Relaxed crystal structures

PbSnS2 (P21/c), relaxed in r2SCAN+rVV10:
{"group": "P2_1/c", "cell": {"a": 5.948, "b": 11.474, "c": 5.951, "beta": 92.48}, "sites": [["Pb", "4e", 0.0802, 0.1178, 0.1986], ["Sn", "4e", 0.5614, 0.1245, 0.69], ["S", "4e", 0.1244, 0.3572, 0.1662], ["S", "4e", 0.604, 0.3471, 0.6306]]}

SnGeS2 (P21/c), relaxed in r2SCAN+rVV10:
{"group": "P2_1/c", "cell": {"a": 5.816, "b": 10.911, "c": 5.837, "beta": 98.49}, "sites": [["Sn", "4e", 0.0755, 0.1128, 0.1913], ["Ge", "4e", 0.5569, 0.1298, 0.6999], ["S", "4e", 0.1385, 0.3526, 0.1429], ["S", "4e", 0.6172, 0.3439, 0.618]]}

PbSnS2 (P21/c), relaxed in r2SCAN+rVV10:
{"group": "P2_1/c", "cell": {"a": 8.163, "b": 4.319, "c": 11.494, "beta": 89.32}, "sites": [["Pb", "4e", 0.1302, 0.1067, 0.1208], ["Sn", "4e", 0.6235, 0.1313, 0.123], ["S", "4e", 0.1289, 0.0272, 0.3569], ["S", "4e", 0.6191, 0.0338, 0.3466]]}

PbSnS2 (P21/m), relaxed in r2SCAN+rVV10:
{"group": "P2_1/m", "cell": {"a": 12.291, "b": 4.067, "c": 8.657, "beta": 110.68}, "sites": [["Pb", "2e", 0.1172, 0.25, 0.8603], ["Sn", "2e", 0.1251, 0.25, 0.3768], ["Pb", "2e", 0.6075, 0.25, 0.2434], ["Sn", "2e", 0.6348, 0.25, 0.7599], ["S", "2e", 0.3554, 0.25, 0.9482], ["S", "2e", 0.3463, 0.25, 0.4327], ["S", "2e", 0.8482, 0.25, 0.4149], ["S", "2e", 0.855, 0.25, 0.9088]]}

TlSbS2 (P21/c), relaxed in r2SCAN:
{"group": "P2_1/c", "cell": {"a": 6.512, "b": 12.266, "c": 6.024, "beta": 99.63}, "sites": [["Tl", "4e", 0.0296, 0.1264, 0.2435], ["Sb", "4e", 0.5189, 0.1391, 0.79], ["S", "4e", 0.1542, 0.3764, 0.2493], ["S", "4e", 0.5675, 0.3376, 0.8828]]}

TlSbS2 (P21/c), relaxed in r2SCAN+rVV10:
{"group": "P2_1/c", "cell": {"a": 6.369, "b": 11.837, "c": 5.983, "beta": 100.04}, "sites": [["Tl", "4e", 0.0672, 0.1157, 0.248], ["Sb", "4e", 0.5517, 0.1374, 0.8006], ["S", "4e", 0.1775, 0.3702, 0.2538], ["S", "4e", 0.6077, 0.3427, 0.8901]]}

PbGeS2 (P21/c), relaxed in r2SCAN+rVV10:
{"group": "P2_1/c", "cell": {"a": 5.815, "b": 11.175, "c": 5.86, "beta": 92.81}, "sites": [["Pb", "4e", 0.1068, 0.108, 0.2114], ["Ge", "4e", 0.5631, 0.1345, 0.711], ["S", "4e", 0.1539, 0.3585, 0.1812], ["S", "4e", 0.6147, 0.3403, 0.6212]]}

SnGeS2 (P21/m), relaxed in r2SCAN+rVV10:
{"group": "P2_1/m", "cell": {"a": 11.742, "b": 3.773, "c": 8.865, "beta": 112.11}, "sites": [["Sn", "2e", 0.1117, 0.25, 0.8619], ["Ge", "2e", 0.1292, 0.25, 0.3832], ["Sn", "2e", 0.6033, 0.25, 0.2409], ["Ge", "2e", 0.6387, 0.25, 0.7536], ["S", "2e", 0.3525, 0.25, 0.9331], ["S", "2e", 0.3434, 0.25, 0.4149], ["S", "2e", 0.8446, 0.25, 0.4309], ["S", "2e", 0.8538, 0.25, 0.9183]]}

SnGeS2 (Cmcm), relaxed in r2SCAN+rVV10:
{"group": "Cmcm", "cell": {"a": 7.247, "b": 13.987, "c": 4.267}, "sites": [["Sn", "4c", 0, 0.2013, 0.25], ["Ge", "4c", 0, 0.4544, 0.25], ["S", "8g", 0.2428, 0.3572, 0.25]]}
